Relaxed crystal structures

HgCr2O4 (Fd-3m), relaxed in PBE0:
{"group": "Fd-3m", "origin": 2, "cell": {"a": 8.667}, "sites": [["Hg", "8a", 0.125, 0.125, 0.125], ["Cr", "16d", 0.5, 0.5, 0.5], ["O", "32e", 0.2706, 0.2706, 0.2706]]}

Li2Cr3SbO8 (P4332), relaxed in r2SCAN+U:
{"group": "P4_332", "cell": {"a": 8.397}, "sites": [["Li", "8c", -0.0021, -0.0021, -0.0021], ["Sb", "4b", 0.625, 0.625, 0.625], ["Cr", "12d", 0.125, 0.3815, 0.8685], ["O", "8c", 0.3858, 0.3858, 0.3858], ["O", "24e", 0.1115, 0.1124, 0.3864]]}

Cr4B6O15 (R3), relaxed in r2SCAN+U:
{"group": "R3", "cell": {"a": 11.769, "c": 6.642}, "sites": [["Cr", "3a", 0, 0, 0], ["Cr", "9b", 0.2564, 0.0231, -0.0531], ["B", "9b", 0.1345, 0.939, 0.3501], ["B", "9b", 0.1411, 0.1841, 0.6882], ["O", "9b", 0.1154, 0.9597, 0.1544], ["O", "9b", 0.2605, 0.9838, 0.4116], ["O", "9b", 0.1552, 0.0997, 0.8165], ["O", "9b", 0.1334, 0.2876, 0.7694], ["O", "9b", 0.1306, 0.1617, 0.482]]}

Cr2B3O8 (I212121), relaxed in r2SCAN+U:
{"group": "I2_12_12_1", "cell": {"a": 7.367, "b": 7.371, "c": 7.461}, "sites": [["Cr", "8d", 0.1278, 0.1306, 0.1289], ["B", "4a", 0.7555, 0, 0.25], ["B", "4b", 0.25, 0.7599, 0], ["B", "4c", 0, 0.25, 0.7578], ["O", "8d", 0.114, 0.139, 0.8699], ["O", "8d", 0.1315, 0.3886, 0.1378], ["O", "8d", 0.1361, 0.3633, 0.6373], ["O", "8d", 0.139, 0.1281, 0.3875]]}

Cr4B6O15 (R3), relaxed in r2SCAN+U:
{"group": "R3", "cell": {"a": 11.11, "c": 7.392}, "sites": [["Cr", "3a", 0, 0, 0], ["Cr", "9b", 0.2598, 0.0175, -0.0717], ["B", "9b", 0.1396, 0.8698, 0.2674], ["B", "9b", 0.2093, 0.2227, 0.743], ["O", "9b", 0.1132, 0.929, 0.121], ["O", "9b", 0.2405, 0.9597, 0.3862], ["O", "9b", 0.1591, 0.1019, 0.8396], ["O", "9b", 0.1406, 0.2954, 0.7554], ["O", "9b", 0.0748, 0.7274, 0.2908]]}

Cr4B6O15 (P21), relaxed in r2SCAN+U:
{"group": "P2_1", "cell": {"a": 8.086, "b": 8.115, "c": 8.097, "beta": 94.17}, "sites": [["Cr", "2a", 0.1546, 0.1675, 0.8889], ["Cr", "2a", 0.3536, 0.8569, 0.3877], ["Cr", "2a", 0.6416, 0.644, 0.3905], ["Cr", "2a", 0.8702, 0.3817, 0.9056], ["B", "2a", 0.1885, 0.5412, 1.0021], ["B", "2a", 0.4425, 0.6932, 0.0939], ["B", "2a", 0.2631, 0.195, 0.2571], ["B", "2a", 0.3561, 0.4476, 0.4058], ["B", "2a", 0.0121, 0.7712, 0.4348], ["B", "2a", 0.1668, 0.8639, 0.6954], ["O", "2a", 0.356, 0.5759, 0.9989], ["O", "2a", 0.2755, 0.3644, 0.2748], ["O", "2a", 0.0426, 0.7751, 0.6057], ["O", "2a", 0.1175, 0.4058, 0.9258], ["O", "2a", 0.0854, 0.6509, 0.074], ["O", "2a", 0.3969, 0.6105, 0.3895], ["O", "2a", 0.4043, 0.3708, 0.5529], ["O", "2a", 0.187, 0.1215, 0.1218], ["O", "2a", 0.3351, 0.0953, 0.377], ["O", "2a", 0.6071, 0.6724, 0.1471], ["O", "2a", 0.3649, 0.8335, 0.1448], ["O", "2a", 0.8776, 0.6918, 0.3602], ["O", "2a", 0.118, 0.848, 0.3358], ["O", "2a", 0.1463, 0.9218, 0.8519], ["O", "2a", 0.3118, 0.9003, 0.6232]]}
